Relaxed structures: amorphous Sn54Zn35Hf11 oxide

A learned potential made each cell by melting and quenching, and DFT then relaxed it at 0 K.

A cell of the glass, with its volume free (Hf4O61Sn20Zn13), relaxed in r2SCAN+rVV10:
98
Lattice="10.7731 0 0 0 10.7731 0 0 0 10.7731" pbc="T T T"
O 5.969 8.532 0.05
Sn 5.236 2.325 0.281
Zn 7.582 7.562 0.264
O 7.077 3.08 0.504
O 10.438 6.283 0.641
O 8.266 10.503 0.627
Sn 8.712 1.927 0.816
O 10.142 3.396 1.007
Zn 6.606 4.959 1.012
O 4.957 6.041 0.967
O 0.631 9.117 0.954
O 3.705 9.507 0.987
O 2.516 6.966 1.072
Sn 5.675 10.142 1.218
O 10.553 0.917 1.504
Sn 3.288 5.118 1.57
Sn 9.784 9.854 1.833
O 4.525 3.559 1.872
O 8.639 8.061 1.861
O 5.377 1.199 2.051
O 1.566 4.256 2.225
Zn 1.996 8.387 2.26
O 7.75 5.321 2.45
Sn 9.475 6.258 2.457
Sn 0.348 2.582 2.643
O 8.589 2.021 2.82
O 2.207 1.699 3.019
O 0.449 7.141 3.029
O 6.296 9.561 2.963
Sn 4.132 2.183 3.318
Zn 8.197 3.72 3.54
O 10.19 4.585 3.537
O 3.323 5.761 3.653
Zn 7.629 8.437 3.731
O 1.384 9.331 3.803
O 9.343 9.885 3.755
Sn 1.282 5.45 3.864
Zn 2.221 0.141 4.26
O 8.957 7.142 4.412
O 10.656 1.919 4.484
O 4.193 0.583 4.587
Zn 6 10.646 4.63
O 4.82 3.303 4.831
Sn 10.691 8.31 4.828
O 2.02 4.097 5.098
Hf 9.265 0.69 5.156
O 7.61 4.23 5.243
O 7.365 1.29 5.284
O 0.913 6.674 5.444
O 6.911 9.112 5.442
Hf 3.773 4.999 5.727
Zn 8.358 5.838 5.893
O 1.857 0.882 6.017
Zn 1.087 2.696 6.018
O 10.202 9.792 6.073
O 4.54 7.068 6.177
Sn 6.465 2.907 6.259
Zn 3.667 1.43 6.487
O 10.535 3.945 6.77
O 5.311 4.497 6.932
O 1.749 8.823 6.921
Sn 6.171 8.199 6.975
O 9.941 1.234 7.089
O 9.618 6.708 7.103
O 5.398 1.464 7.205
O 2.959 3.148 7.23
Sn 0.551 5.721 7.189
O 2.562 5.825 7.24
Hf 0.922 10.542 7.436
O 7.057 6.508 7.504
Sn 3.239 7.742 7.659
O 4.676 9.256 7.793
O 7.533 3.391 7.917
O 7.327 9.715 8.139
Sn 9.492 2.915 8.245
Zn 5.724 0.077 8.437
O 2.276 0.711 8.662
Sn 5.891 5.135 8.705
Zn 8.688 6.347 8.793
O 4.533 6.711 8.994
O 0.789 6.294 9.114
O 10.745 9.82 9.132
Hf 2.686 2.803 9.161
O 0.671 2.992 9.192
O 9.455 4.614 9.333
Sn 8.772 10.138 9.37
O 8.951 1.432 9.61
O 4.789 3.647 9.574
O 2.5 8.444 9.565
O 9.081 8.094 9.837
O 7.147 5.854 10.1
Sn 0.427 7.945 10.14
O 5.868 0.528 10.309
Zn 2.796 10.58 10.324
O 2.378 4.438 10.537
Sn 0.348 4.628 10.475
O 3.361 1.673 10.755
Sn 4.119 7.646 10.76

A cell of the glass, with its volume free (Hf4O61Sn20Zn13), relaxed in r2SCAN+rVV10:
98
Lattice="10.6311 0 0 0 10.6311 0 0 0 10.6311" pbc="T T T"
O 3.523 4.195 0.038
Zn 6.823 7.598 0.337
O 8.929 3.197 0.632
O 0.609 7.709 0.594
Zn 10.195 1.444 0.721
Sn 7.083 2.21 0.733
Zn 1.868 3.822 0.818
O 3.523 8.712 0.921
Sn 4.907 5.059 1.128
O 8.349 8.57 1.066
O 2.642 0.662 1.204
O 8.379 0.7 1.155
Sn 1.629 9.431 1.324
O 9.145 5.75 1.355
O 5.835 0.783 1.544
Hf 9.796 7.569 2.04
O 6.065 8.425 2.11
Sn 7.337 9.978 2.149
O 4.735 3.227 2.312
Sn 4.071 1.281 2.442
Zn 9.081 4.215 2.501
O 1.45 4.323 2.545
O 6.293 5.371 2.529
O 3.654 6.303 2.523
O 10.411 1.927 2.588
O 10.606 9.448 2.565
O 7.534 2.771 2.903
Sn 4.239 8.319 2.932
O 2.341 8.839 3.189
O 0.292 6.666 3.735
O 8.517 7.685 3.665
O 4.717 10.345 3.663
Sn 2.146 5.84 3.767
Zn 6.858 6.752 3.793
O 2.672 1.569 3.853
Sn 1.099 2.799 3.893
Sn 6.011 3.806 3.888
O 7.944 10.603 4
Sn 8.981 1.704 4.054
Zn 0.99 9.967 4.188
O 9.805 3.71 4.276
O 5.374 7.727 4.609
O 7.413 4.959 4.825
O 5.12 2.301 4.923
O 0.241 1.137 4.973
O 2.041 4.222 5.075
O 4.704 4.841 5.102
O 2.859 6.948 5.311
Sn 9.666 7.473 5.276
Sn 4.421 0.442 5.526
O 0.334 8.875 5.73
O 2.687 9.979 5.725
O 8.08 2.268 5.828
Zn 7.575 10.101 5.871
Sn 8.751 4.223 6.115
Sn 4.779 6.614 6.196
O 8.072 8.308 6.226
Zn 1.593 0.94 6.363
O 9.514 5.987 6.525
Hf 4.14 3.444 6.583
O 3.355 1.62 6.739
Zn 1.134 4.931 6.652
Sn 2.104 8.321 6.703
O 5.95 0.096 6.763
O 10.491 3.432 6.81
O 6.515 6.343 7.211
O 1.189 6.648 7.379
O 8.548 0.021 7.528
O 5.824 3.009 7.522
O 3.993 8.023 7.494
O 4.298 5.223 7.645
Hf 7.651 1.866 7.894
O 2.235 3.736 7.937
Sn 7.663 7.717 8.085
O 1.073 0.991 8.164
O 8.162 3.943 8.212
O 1.242 9.034 8.426
Zn 6.187 4.775 8.489
Sn 0.459 2.939 8.631
Hf 10.202 10.302 8.705
O 9.487 8.282 8.818
Zn 5.561 10.593 8.753
O 9.44 1.744 9.061
Zn 3.018 5.124 9.063
Sn 0.599 7.164 9.249
O 6.258 8.733 9.211
O 3.78 10.171 9.234
O 6.667 1.346 9.547
O 0.003 5.096 9.495
O 7.702 6.379 9.602
Sn 4.083 8.18 9.631
O 2.554 6.856 9.673
Zn 2.354 0.726 9.802
Sn 8.723 4.819 10.155
O 1.147 2.444 10.428
O 5.166 6.64 10.52
O 6.47 4.064 10.622
O 0.428 10.43 10.567

A cell of the glass, with its volume free (Hf4O61Sn20Zn13), relaxed in r2SCAN+rVV10:
98
Lattice="10.7654 0 0 0 10.7654 0 0 0 10.7654" pbc="T T T"
O 2.954 3.744 0.026
O 5.055 1.527 0.424
Zn 9.192 0.341 0.843
O 7.978 1.889 0.905
O 0.411 3.882 1.058
O 9.781 7.491 1.071
Zn 8.087 8.271 1.195
Hf 5.642 6.808 1.428
Zn 9.353 3.152 1.507
O 4.833 5.012 1.504
Hf 0.189 5.881 1.639
Zn 1.717 9.41 1.557
O 3.522 9.953 1.703
O 2.273 1.912 1.802
O 9.075 5.036 1.832
Sn 3.185 4.058 1.987
O 2.151 5.732 2.047
O 6.442 8.761 1.961
Sn 4.189 0.986 2.111
O 8.857 9.984 2.61
O 0.92 7.901 2.696
O 10.063 1.963 2.945
O 4.623 2.806 2.937
O 6.892 6.184 2.943
O 4.332 7.28 2.962
O 0.934 10.513 3.016
Zn 4.285 9.152 3.346
O 5.373 0.099 3.478
Zn 2.501 7.039 3.479
Sn 1.204 1.651 3.61
Sn 7.092 9.821 3.633
Sn 8.597 5.559 3.701
O 2.273 3.662 3.794
O 10.689 5.409 3.846
Sn 10.427 9.115 3.782
O 8.032 3.613 4.214
O 9.028 7.674 4.211
Zn 5.653 6.689 4.317
O 3.003 1.267 4.595
Hf 9.087 2.038 4.736
O 2.944 8.993 4.743
O 6.171 8.486 4.803
Sn 4.084 3.002 4.87
O 7.585 0.581 5.031
O 10.117 0.029 5.092
O 5.067 4.986 5.054
O 0.267 2.738 5.25
Sn 1.143 4.606 5.253
O 2.408 6.273 5.362
O 8.245 5.677 5.729
O 0.195 8.306 5.775
Zn 3.577 10.611 5.772
O 5.677 2.666 6.049
Zn 6.996 4.188 5.984
O 2.918 3.85 6.311
Sn 2.154 8.104 6.329
Sn 9.409 7.083 6.434
Zn 6.113 8.708 6.673
O 5.25 10.523 6.705
O 8.537 2.514 6.762
Sn 4.219 5.43 6.816
O 8.307 8.735 6.786
Sn 6.666 1.133 6.867
O 0.218 5.584 6.859
O 4.236 7.488 6.932
Sn 9.695 10.209 6.933
O 2.183 10.012 7.044
O 6.187 5.358 7.539
O 0.086 0.889 7.795
O 8.162 0.294 8.034
O 2.023 7.485 8.285
O 10.648 9.061 8.285
Sn 9.707 2.401 8.513
O 3.254 5.206 8.542
O 9.049 6.705 8.549
Sn 1.266 5.528 8.618
O 6.045 8.423 8.595
O 5.971 1.562 8.753
O 0.58 3.624 8.878
Sn 4.087 8.045 8.943
Sn 1.496 10.384 8.891
Zn 7.454 9.51 9.066
Sn 7.416 5.576 9.178
O 8.303 3.612 9.338
O 3.465 9.817 9.422
Zn 4.29 0.798 9.479
O 2.37 1.321 9.496
O 6.026 4.358 10.042
Sn 10.22 8.083 9.989
Zn 4.253 5.046 10.229
O 0.564 6.334 10.272
O 10.332 1.555 10.371
Hf 6.626 2.532 10.383
O 8.72 9.502 10.455
Sn 1.328 2.602 10.613
O 4.273 7.023 10.578
O 0.86 9.471 10.607
O 7.155 6.777 10.743

A cell of the glass, with its volume free (Hf4O61Sn20Zn13), relaxed in r2SCAN+rVV10:
98
Lattice="10.7114 0 0 0 10.7114 0 0 0 10.7114" pbc="T T T"
O 7.508 3.628 0.163
O 0.756 9.608 0.228
O 0.397 2.158 0.286
Sn 8.837 5.308 0.378
O 10.055 6.834 0.494
O 6.719 8.825 0.572
O 5.179 1.067 0.797
O 7.857 1.152 0.847
O 5.103 4.029 1.013
O 4.51 6.695 1.042
Zn 2.664 7.82 1.056
Sn 3.248 4.932 1.402
O 9.069 9.409 1.378
Sn 6.468 2.475 1.549
O 3.701 9.293 1.498
O 9.941 4.144 1.719
Sn 3.572 0.501 1.868
O 1.913 6.302 2.049
Hf 0.152 10.031 2.114
O 1.67 0.739 2.32
Sn 0.565 2.519 2.294
O 2.519 3.248 2.288
O 7.89 6.064 2.256
Sn 7.856 8.135 2.29
Zn 5.837 6.003 2.448
O 9.956 0.945 2.844
O 7.722 3.286 2.968
O 6.055 7.9 3.177
O 0.763 8.663 3.242
O 5.38 2.352 3.312
Zn 4.291 8.783 3.296
O 4.423 5.128 3.444
Sn 9.226 4.513 3.632
O 4.165 0.003 3.725
Zn 3.713 3.294 3.874
Sn 1.233 6.839 3.885
O 8.364 9 4.047
O 0.075 3.257 4.084
O 10.062 6.164 4.204
O 3.127 7.637 4.271
Zn 9.194 0.062 4.409
Sn 6.802 2.749 4.692
O 2.074 5.271 4.932
Zn 6.712 8.637 4.953
O 7.675 1.002 5.059
Sn 3.888 6.083 5.276
O 8.037 4.189 5.376
Zn 3.864 0.608 5.517
O 3.007 2.489 5.496
O 0.122 0.124 5.737
Zn 1.311 3.594 5.656
O 0.628 7.673 5.729
O 5.558 7.232 5.795
O 5.809 9.854 6.232
O 5.741 2.161 6.286
O 4.869 4.653 6.283
O 3.193 9.631 6.274
Sn 1.304 9.322 6.364
Zn 10.419 6.217 6.513
O 10.576 4.244 6.694
Hf 6.944 0.617 6.988
Zn 6.464 5.931 6.998
O 8.5 9.992 7.05
O 3.247 7.046 7.144
Sn 4.052 3.028 7.249
O 8.528 6.277 7.152
Sn 4.637 8.543 7.277
O 8.554 2.059 7.415
Sn 9.981 0.626 7.529
Hf 8.797 4.129 7.486
O 3.924 0.988 7.638
O 2.431 4.141 7.816
Zn 8.217 8.101 7.756
O 6.869 4.343 8.084
O 6.304 7.734 8.236
O 0.827 1.771 8.268
O 0.529 6.494 8.346
O 0.677 9.715 8.254
Sn 2.53 5.987 8.759
O 6.645 0.274 9.033
O 4.882 2.784 9.162
O 4.457 9.242 9.237
Zn 0.93 3.592 9.271
O 4.573 5.928 9.251
O 9.631 4.132 9.449
O 8.988 8.645 9.417
Sn 4.653 0.67 9.492
O 9.558 0.585 9.569
Sn 0.156 7.927 9.739
Hf 5.867 4.455 9.791
Sn 1.055 0.557 9.858
O 2.173 7.612 9.942
Sn 5.546 7.598 10.173
O 2.226 4.705 10.375
O 7.044 6.121 10.373
Sn 8.035 10.173 10.435
O 2.906 0.801 10.489
Zn 9.117 2.358 10.518

A cell of the glass, with its volume free (Hf4O61Sn20Zn13), relaxed in r2SCAN+rVV10:
98
Lattice="10.637 0 0 0 10.637 0 0 0 10.637" pbc="T T T"
O 6.048 0.646 0.427
Zn 9.723 0.934 0.443
O 0.684 2.129 0.424
O 8.43 2.511 0.548
Sn 6.578 5.722 0.623
Zn 9.907 8.155 0.608
Sn 2.349 8.874 0.608
O 2.525 4.849 0.724
O 3.505 2.347 0.851
O 3.59 7.447 0.997
O 8.697 10.071 1.154
O 6.59 7.847 1.325
Sn 4.442 0.799 1.572
Sn 1.85 3.126 1.681
O 8.068 5.234 1.734
O 5.115 5.321 1.977
O 0.996 9.366 2.003
O 0.055 4.035 2.302
Sn 3.218 5.984 2.307
O 9.643 7.424 2.322
O 3.707 9.738 2.348
Sn 8.676 3.382 2.38
O 6.167 10.344 2.853
Sn 5.452 8.42 2.979
Zn 8.161 10.46 2.968
O 1.661 1.646 3.118
O 9.239 1.61 3.19
Zn 5.088 3.781 3.184
O 1.462 6.573 3.158
Zn 8.171 6.554 3.245
O 4.54 1.832 3.333
O 6.924 3.033 3.34
O 2.815 4.097 3.314
Zn 2.145 10.46 3.312
Sn 0.225 8.291 3.641
O 4.142 7.101 3.699
Sn 0.19 5.201 3.958
O 8.804 4.738 4.09
O 7.033 7.772 4.186
O 9.675 9.798 4.191
Sn 5.371 0.627 4.728
O 1.822 9.14 4.749
Sn 2.257 2.524 4.802
O 5.484 4.768 4.93
O 10.23 6.862 4.95
O 4.955 9.209 4.955
Hf 9.581 0.98 5.101
O 7.321 0.044 5.217
O 0.634 3.767 5.211
Sn 7.22 3.849 5.212
Zn 3.377 7.932 5.252
O 3.355 0.752 5.362
O 0.847 1.141 5.736
O 8.414 2.427 5.897
O 5.812 2.165 6.034
Sn 6.731 8.689 6.019
Zn 4.075 5.308 6.126
O 2.972 3.582 6.292
O 2.592 6.573 6.331
Sn 1.965 10.269 6.499
Zn 9.339 6.618 6.645
O 7.949 5.156 6.675
O 9.125 0.283 6.983
O 8.407 8.276 7.039
Zn 1.159 4.288 7.1
O 5.758 7.185 7.086
O 5.871 10.186 7.212
Hf 7.28 1.158 7.254
O 0.579 8.957 7.304
Zn 4.289 2.709 7.414
O 3.249 8.996 7.632
O 0.168 5.92 7.756
O 4.944 4.551 7.873
O 2.584 0.854 8.004
Sn 1.59 7.302 8.035
Sn 6.619 5.624 8.076
O 0.071 3.124 8.235
O 7.64 2.852 8.398
Hf 9.516 9.581 8.385
Zn 4.543 7.619 8.626
O 5.344 1.603 8.657
Hf 4.393 10.466 8.698
Zn 9.182 4.074 8.778
O 2.749 3.315 8.927
O 3.041 6.413 9.024
O 7.792 0.18 9.157
Sn 1.301 1.89 9.184
O 0.028 0.287 9.394
O 7.95 5.402 9.544
O 5.428 9.043 9.647
O 5.439 6.246 9.743
Sn 3.869 4.695 9.794
O 8.649 8.338 9.785
O 0.945 8.15 9.963
Sn 6.765 2.251 10.072
O 3.241 10.467 10.46
O 5.69 3.849 10.569
Sn 7.145 9.44 10.622

A cell of the glass, with its volume free (Hf4O61Sn20Zn13), relaxed in r2SCAN+rVV10:
98
Lattice="10.6828 0 0 0 10.6828 0 0 0 10.6828" pbc="T T T"
Hf 2.289 1.996 0.003
O 8.822 2.895 0.118
Hf 3.966 5.567 0.238
Zn 10.512 6.856 0.192
O 6.156 2.18 0.414
O 5.404 9.433 0.355
O 10.536 4.834 0.502
O 8.445 10.634 0.467
O 6.095 4.979 0.621
O 3.531 3.722 1.182
O 3.106 8.954 1.505
O 3.537 1.153 1.602
O 2.343 6.074 1.621
Hf 9.843 3.537 1.826
O 1.126 2.536 1.866
Sn 5.012 2.578 1.938
O 10.631 7.611 1.886
O 7.074 8.01 1.936
Zn 7.68 0.736 2
O 4.785 6.628 1.955
Sn 4.959 8.595 2.139
Sn 6.654 5.853 2.32
Zn 1.733 7.887 2.352
O 8.471 4.937 2.521
Sn 2.257 4.557 2.832
O 6.141 1.337 3.006
O 8.949 2.074 3.033
Sn 2.268 1.295 3.123
Zn 9.958 6.294 3.067
O 5.749 4.099 3.242
O 0.314 4.544 3.405
O 8.333 10.197 3.473
O 0.81 0.097 3.616
O 3.273 2.973 3.706
Zn 7.401 3.048 3.864
O 5.556 9.293 3.861
Sn 7.473 8.515 4.083
O 6.689 6.618 4.167
O 2.354 8.285 4.236
O 9.249 7.563 4.323
Hf 9.637 0.679 4.466
O 3.32 5.38 4.488
O 3.296 0.341 4.559
Zn 5.343 0.471 4.561
Sn 4.608 3.889 5.173
O 6.092 2.511 5.341
O 8.453 3.855 5.433
Sn 1.783 9.931 5.384
O 0.125 2.127 5.463
O 0.745 6.138 5.538
Zn 10.549 4.261 5.618
Zn 7.45 5.602 5.587
O 10.406 9.771 5.623
Sn 2.668 6.917 5.692
O 8.35 0.893 6.03
Sn 10.223 7.671 6.053
O 7.372 8.892 6.072
O 5.71 5.075 6.394
O 5.349 0.22 6.471
O 3.583 2.914 6.601
O 4.481 7.757 6.556
O 8.893 6.189 6.654
Sn 7.584 2.573 6.774
O 1.569 8.384 6.771
O 2.027 0.561 7.061
Zn 8.627 10.071 7.305
O 2.951 5.812 7.365
Sn 5.811 9.134 7.354
Sn 0.384 1.804 7.457
O 0.737 3.823 7.518
Sn 4.006 1.161 7.599
O 9.622 8.392 7.847
Sn 4.898 6.216 7.893
O 9.183 2.594 8.075
Zn 2.732 3.919 8.115
O 6.345 2.386 8.278
O 6.527 7.318 8.295
O 10.183 0.217 8.388
Sn 8.504 6.769 8.514
O 4.215 9.944 8.513
Zn 0.587 9.353 8.641
O 7.182 9.868 8.705
O 10.46 6.089 8.95
Zn 1.747 6.454 8.872
O 8.102 4.824 9.045
O 3.503 2.264 9.156
O 4.976 4.695 9.18
Sn 10.108 4.084 9.318
O 0.573 2.347 9.655
O 4.08 7.234 9.693
O 1.544 8.174 9.743
O 2.378 4.867 9.812
Zn 9.235 1.177 9.87
Sn 6.666 3.63 9.851
O 2.113 0.119 10.233
Sn 3.313 9.166 10.157
O 8.548 7.541 10.349
Sn 7.347 9.094 10.595
